Relaxed surfaces of FeCo2B (Pnma)

Miller indices refer to the conventional cell with roughly a = 5.2 Å, b = 6.6 Å, c = 4.4 Å. A slab's termination, or an adsorbate's site, needn't be the most stable one. Unless it was free, the lattice is the bulk crystal's, which may come from another functional.

A (211) slab (20 B, 40 Co and 20 Fe atoms, net moment 113.4 μB), relaxed in r2SCAN:
80
Lattice="7.8903 0 0 2.8937 9.0282 0 0 0 25.1027" pbc="T T F"
Co 4.292 1.387 7.214
B 1.437 3.841 7.525
Co 3.515 3.598 7.875
B 2.926 0.137 7.993
Fe 7.98 5.506 7.961
Co 5.549 7.118 8.065
Fe 6.453 1.003 8.194
B 5.407 2.818 8.303
Co 3.738 8.692 8.27
Fe 1.819 1.951 8.437
Co 7.559 3.185 8.374
Co 5.68 4.787 8.606
Fe 3.343 6.257 8.638
Co 7.624 8.297 8.756
B 9.807 8.12 8.996
Co 1.744 4.365 9.347
B 6.838 6.562 9.425
Co 4.047 1.529 9.476
Co 8.955 6.579 9.929
Fe 5.398 8.624 10.029
Co 7.986 1.056 10.079
B 8.367 3.068 10.195
Fe 3.953 3.988 10.213
Co 6.153 2.665 10.3
Co 5.019 6.154 10.495
Fe 7.22 4.828 10.621
Fe 5.825 0.142 10.715
B 2.781 5.73 10.666
Co 3.183 7.76 10.702
Co 2.229 2.236 10.933
B 4.446 2.251 11.359
Co 7.133 7.304 11.355
B 1.347 0.523 11.569
Co 1.534 4.462 11.696
Co 3.583 0.526 12.005
Fe 7.864 2.548 12.188
Co 5.49 4.036 12.243
B 5.879 6.059 12.339
Fe 9.329 6.942 12.38
Co 3.678 5.656 12.475
Co 7.502 0.085 12.627
Fe 4.744 7.827 12.723
B 8.194 8.71 12.764
Co 5.69 1.706 12.859
Fe 3.315 3.194 12.915
Co 7.597 5.215 13.098
Co 1.755 1.28 13.406
B 1.942 5.218 13.534
B 6.734 3.49 13.744
Co 6.94 7.466 13.748
Co 8.95 3.505 14.169
B 0.508 0.012 14.437
Fe 5.354 5.599 14.387
Co 3 7.01 14.401
Fe 3.959 0.913 14.482
Co 9.053 8.615 14.607
Co 5.026 3.076 14.803
Fe 7.227 1.753 14.89
B 2.812 2.673 14.908
Co 3.194 4.685 15.023
Fe 8.674 6.146 15.074
Co 5.118 8.19 15.174
Co 7.133 4.212 15.627
B 7.234 8.208 15.678
Co 1.545 1.376 15.756
B 4.266 6.65 16.107
Co 6.449 6.472 16.347
Co 5.499 0.955 16.497
Fe 2.839 8.513 16.464
Co 3.62 2.556 16.729
Fe 1.47 3.79 16.665
B 5.772 2.923 16.8
Co 2.445 6.078 16.833
Fe 4.726 4.738 16.908
Co 8.523 7.652 17.037
Fe 3.199 0.236 17.141
B 8.254 5.604 17.11
Co 7.664 2.143 17.228
B 1.852 1.9 17.578
Co 6.888 4.354 17.889

A (100) slab (8 B, 16 Co and 8 Fe atoms, net moment 46.6 μB), relaxed in r2SCAN:
32
Lattice="4.4399 0 0 0 6.5226 0 0 0 24.8584" pbc="T T F"
Fe 3.987 1.631 7.255
B 1.869 1.631 7.718
Co 2.852 3.561 8.192
Co 2.852 6.223 8.192
Co 0.668 0.35 8.869
Co 0.668 2.912 8.869
B 4.138 4.892 9.075
Fe 2.732 1.631 9.718
Fe 1.649 4.892 9.881
B 0.354 1.631 10.387
Co 3.761 3.623 10.728
Co 3.761 6.161 10.728
Co 1.534 0.339 11.496
Co 1.534 2.922 11.496
B 2.573 4.892 11.83
Fe 3.895 1.631 12.32
Fe 0.544 4.892 12.538
B 1.866 1.631 13.029
Co 2.906 3.601 13.362
Co 2.906 6.183 13.362
Co 0.679 0.362 14.13
Co 0.679 2.9 14.13
B 4.086 4.892 14.472
Fe 2.791 1.631 14.978
Fe 1.708 4.892 15.141
B 0.302 1.631 15.784
Co 3.772 3.611 15.989
Co 3.772 6.173 15.989
Co 1.588 0.299 16.666
Co 1.588 2.962 16.666
B 2.571 4.892 17.14
Fe 0.452 4.892 17.603

A (012) slab (20 B, 40 Co and 20 Fe atoms, net moment 113.5 μB), relaxed in r2SCAN:
80
Lattice="5.2559 0 0 0 13.78 0 0 0 25.218" pbc="T T F"
Co 0.935 13.183 7.167
B 4.713 0.633 7.405
Fe 5.166 11.002 7.584
Co 3.573 12.906 7.856
Co 0.902 1.807 7.974
Co 1.749 9.437 8.158
B 3.205 10.776 8.219
Fe 2.344 3.743 8.457
B 2.078 0.27 8.59
Co 3.559 1.622 8.621
Fe 2.682 7.199 8.597
Co 4.3 9.079 8.82
Co 1.711 11.821 8.981
Co 0.882 5.577 9.216
B 4.689 6.99 9.205
Fe 5.207 3.366 9.485
Fe 0.12 13.713 9.476
B 0.582 10.164 9.621
Co 3.588 5.298 9.825
Co 4.33 11.536 9.792
Co 0.912 8.026 10
Co 1.729 1.774 10.24
B 3.253 3.107 10.264
Fe 2.541 9.918 10.487
Fe 2.732 13.361 10.534
B 2.041 6.378 10.658
Co 3.556 7.742 10.802
Co 4.316 1.498 10.996
Co 1.725 4.202 11.046
Co 0.948 11.742 11.291
B 4.669 13.067 11.378
Fe 0.099 6.112 11.541
Fe 5.149 9.561 11.561
B 0.587 2.613 11.757
Co 4.32 3.954 11.824
Co 0.935 0.404 12.1
Co 3.558 11.475 12.08
Co 1.683 7.92 12.321
B 3.212 9.246 12.407
Fe 2.536 2.309 12.613
Fe 2.72 5.749 12.605
B 2.044 12.592 12.811
Co 3.573 0.138 12.897
Co 4.321 7.654 13.118
Co 1.698 10.363 13.138
Co 0.936 4.104 13.394
B 4.669 5.445 13.461
Fe 5.157 1.946 13.677
Fe 0.106 12.277 13.657
B 0.587 8.771 13.84
Co 4.308 10.096 13.927
Co 3.531 3.856 14.172
Co 0.94 6.56 14.222
Co 1.7 0.316 14.416
B 3.215 1.68 14.56
Fe 2.524 8.477 14.684
Fe 2.715 11.92 14.731
B 2.003 4.951 14.954
Co 3.527 6.284 14.978
Co 4.343 0.032 15.218
Co 1.668 2.76 15.393
Co 0.926 10.302 15.426
B 4.674 11.674 15.597
Fe 0.049 4.692 15.733
Fe 5.136 8.125 15.742
B 0.567 1.068 16.013
Co 4.374 2.481 16.002
Co 3.545 10.017 16.237
Co 0.956 12.759 16.398
Fe 2.574 0.859 16.621
Co 1.696 6.436 16.597
B 3.178 7.788 16.628
Fe 2.912 4.315 16.761
B 2.051 11.062 16.999
Co 3.507 12.401 17.061
Co 4.354 6.251 17.244
Co 1.683 8.932 17.362
Fe 0.09 10.836 17.634
B 0.543 7.425 17.813
Co 4.321 8.655 18.051

A (012) slab (20 B, 40 Co and 20 Fe atoms, net moment 114.2 μB), relaxed in r2SCAN:
80
Lattice="5.2559 0 0 0 13.78 0 0 0 24.6888" pbc="T T F"
Co 4.268 3.004 7.375
Co 0.861 13.301 7.43
B 4.707 0.86 7.56
Fe 0.281 7.516 7.753
Fe 5.208 11.027 7.791
B 0.647 4.01 7.904
Co 4.331 5.351 8.048
Co 3.605 12.954 8.072
Co 1.03 1.942 8.154
Co 1.743 9.38 8.375
B 3.183 10.818 8.381
Fe 2.724 7.15 8.67
Fe 2.48 3.727 8.783
B 2.045 0.221 8.874
Co 3.523 1.517 9.001
Co 4.292 9.112 8.96
Co 1.707 11.835 9.185
Co 1.013 5.568 9.342
B 4.654 6.855 9.543
Fe 0.097 13.743 9.717
Fe 5.141 3.337 9.801
B 0.576 10.186 9.837
Co 4.304 11.554 9.987
Co 0.904 8.012 10.22
Co 3.546 5.287 10.303
Co 1.669 1.754 10.525
B 3.195 3.083 10.667
Fe 2.514 9.931 10.709
Fe 2.722 13.353 10.798
B 2.024 6.42 10.958
Co 3.556 7.779 10.993
Co 4.294 1.482 11.311
Co 1.651 4.203 11.346
Co 0.926 11.746 11.5
B 4.657 13.074 11.634
Fe 0.091 6.109 11.793
Fe 5.144 9.554 11.785
B 0.57 2.589 12.059
Co 4.315 3.929 12.157
Co 3.549 11.472 12.304
Co 0.921 0.389 12.385
Co 1.687 7.931 12.532
B 3.198 9.271 12.629
Fe 2.516 2.307 12.903
Fe 2.719 5.752 12.896
B 2.029 12.567 13.055
Co 3.554 0.114 13.188
Co 4.279 7.658 13.343
Co 1.666 10.378 13.378
Co 0.928 4.082 13.696
B 4.652 5.44 13.731
Fe 0.094 12.288 13.89
Fe 5.142 1.93 13.98
B 0.567 8.778 14.021
Co 4.297 10.107 14.163
Co 0.918 6.574 14.386
Co 3.532 3.849 14.469
Co 1.676 0.307 14.702
B 3.204 1.674 14.852
Fe 2.513 8.523 14.888
Fe 2.725 11.897 14.972
B 2.026 5.006 15.146
Co 3.641 6.293 15.347
Co 4.335 0.026 15.504
Co 1.664 2.749 15.729
Co 0.895 10.344 15.688
B 4.673 11.64 15.815
Fe 5.108 8.134 15.905
Fe 0.096 4.711 16.018
B 0.555 1.042 16.307
Co 4.371 2.481 16.314
Co 3.658 9.919 16.535
Co 1.703 6.51 16.641
Co 0.977 12.686 16.617
B 3.275 7.85 16.785
Fe 2.58 0.833 16.898
Fe 2.909 4.345 16.936
B 2.079 11.001 17.129
Co 1.64 8.857 17.314
Co 3.489 12.34 17.259
